Relaxed structures: P2/c InTaO4(010) on R-3c Al2O3(01-12)

1 cell of InTaO4(010) on 1 of Al2O3(01-12), with [100] along [2-1-10]; the film is strained by −0.1% and −2.6% in the plane and +1.6% along its normal. The learned potential PET-MAD placed the film on the substrate, for up to three pairs of terminations. DFT then relaxed up to 6 Å on each side of the interface, with the rest of the substrate held and the rest of the film rigid, and the same atoms of each slab alone.

The interface (20 Al, 8 In, 62 O and 8 Ta atoms), relaxed in r2SCAN+rVV10:
98
Lattice="4.7491 0 0 0 5.1145 0 0 0 53.76" pbc="T T F"
O 3.141 1.017 7.116
O 3.983 3.575 7.117
Al 4.614 0.123 7.525
Al 2.51 2.68 7.525
O 0.93 1.597 8.031
O 1.445 4.154 8.031
Al 2.357 0.474 8.806
Al 0.019 3.032 8.806
O 3.11 2.291 9.255
O 4.014 4.849 9.256
O 1.638 0.562 10.532
O 0.736 3.118 10.532
Al 2.376 2.348 10.918
Al 4.748 4.905 10.919
O 3.829 1.233 11.626
O 3.295 3.791 11.626
Al 2.375 0.119 12.334
Al 0 2.676 12.334
O 1.647 1.909 12.689
O 0.727 4.466 12.689
O 3.102 0.206 14.034
O 4.022 2.763 14.034
Al 2.375 1.996 14.389
Al 0 4.553 14.389
O 0.92 0.881 15.097
O 1.454 3.438 15.097
Al 0 2.323 15.805
Al 2.375 4.881 15.805
O 3.102 1.556 16.161
O 4.022 4.114 16.161
O 0.727 2.411 17.506
O 1.647 4.968 17.506
Al 2.375 1.643 17.861
Al 0 4.201 17.861
O 3.831 0.53 18.566
O 3.296 3.083 18.569
Al 0 1.971 19.288
Al 2.373 4.527 19.265
O 1.644 1.198 19.644
O 0.729 3.763 19.646
O 3.099 4.605 20.95
O 4.025 2.044 20.986
Al 0.005 3.876 21.346
Al 2.386 1.256 21.352
O 0.956 0.166 22.114
O 1.475 2.694 22.063
Al 2.401 4.127 22.706
Al 4.735 1.705 22.766
O 3.164 0.771 23.124
O 4.074 3.448 23.059
O 0.429 1.508 24.579
O 2.123 3.692 24.552
In 3.845 4.966 24.936
Ta 1.423 2.504 25.836
O 2.536 0.947 26.273
O 0.262 4.045 26.379
O 0.382 1.563 27.405
O 2.478 3.469 27.392
Ta 1.442 5.083 27.85
In 3.821 2.544 28.732
O 2.659 0.752 29.061
O 0.242 4.315 29.094
O 0.221 1.767 30.46
O 2.668 3.312 30.462
In 3.819 5.097 30.782
Ta 1.443 2.541 31.677
O 2.48 0.92 32.109
O 0.407 4.162 32.111
O 0.405 1.602 33.277
O 2.48 3.478 33.279
Ta 1.443 5.099 33.711
In 3.818 2.54 34.607
O 2.668 0.755 34.928
O 0.221 4.324 34.928
O 0.221 1.767 36.336
O 2.668 3.312 36.338
In 3.819 5.097 36.658
Ta 1.443 2.541 37.553
O 2.48 0.92 37.985
O 0.407 4.162 37.987
O 0.405 1.602 39.153
O 2.48 3.478 39.155
Ta 1.443 5.099 39.587
In 3.818 2.54 40.484
O 2.668 0.755 40.805
O 0.221 4.324 40.805
O 0.222 1.761 42.188
O 2.669 3.317 42.191
In 3.819 5.097 42.544
Ta 1.444 2.539 43.386
O 2.483 0.941 43.853
O 0.406 4.143 43.855
O 0.388 1.549 44.982
O 2.498 3.532 44.984
Ta 1.439 5.096 45.519
In 3.816 2.537 46.171
O 2.576 0.952 46.662
O 0.303 4.125 46.663

The strained slab of P2/c InTaO4(010) alone (8 In, 32 O and 8 Ta atoms), relaxed in r2SCAN+rVV10:
48
Lattice="4.7491 0 0 0 5.1145 0 0 0 35.84" pbc="T T F"
O 0.274 1.6 6.88
O 2.543 3.532 6.88
In 3.783 0.008 7.36
Ta 1.408 2.566 8.026
O 2.471 1.001 8.566
O 0.348 4.133 8.567
O 0.371 1.612 9.691
O 2.449 3.522 9.691
Ta 1.41 0.009 10.158
In 3.784 2.567 11.01
O 2.632 0.787 11.358
O 0.188 4.346 11.358
O 0.187 1.795 12.747
O 2.634 3.34 12.749
In 3.785 0.01 13.069
Ta 1.41 2.568 13.964
O 2.446 0.948 14.397
O 0.374 4.189 14.398
O 0.371 1.63 15.565
O 2.446 3.506 15.567
Ta 1.409 0.012 15.998
In 3.784 2.568 16.895
O 2.634 0.783 17.216
O 0.187 4.351 17.216
O 0.187 1.795 18.624
O 2.634 3.34 18.625
In 3.785 0.01 18.945
Ta 1.41 2.568 19.841
O 2.446 0.948 20.273
O 0.374 4.189 20.274
O 0.371 1.63 21.441
O 2.446 3.506 21.443
Ta 1.409 0.012 21.875
In 3.784 2.568 22.771
O 2.634 0.783 23.092
O 0.187 4.351 23.092
O 0.188 1.789 24.476
O 2.635 3.345 24.479
In 3.785 0.011 24.831
Ta 1.41 2.567 25.673
O 2.449 0.968 26.14
O 0.373 4.171 26.142
O 0.355 1.577 27.27
O 2.464 3.56 27.272
Ta 1.405 0.009 27.806
In 3.782 2.564 28.459
O 2.542 0.98 28.95
O 0.27 4.153 28.951
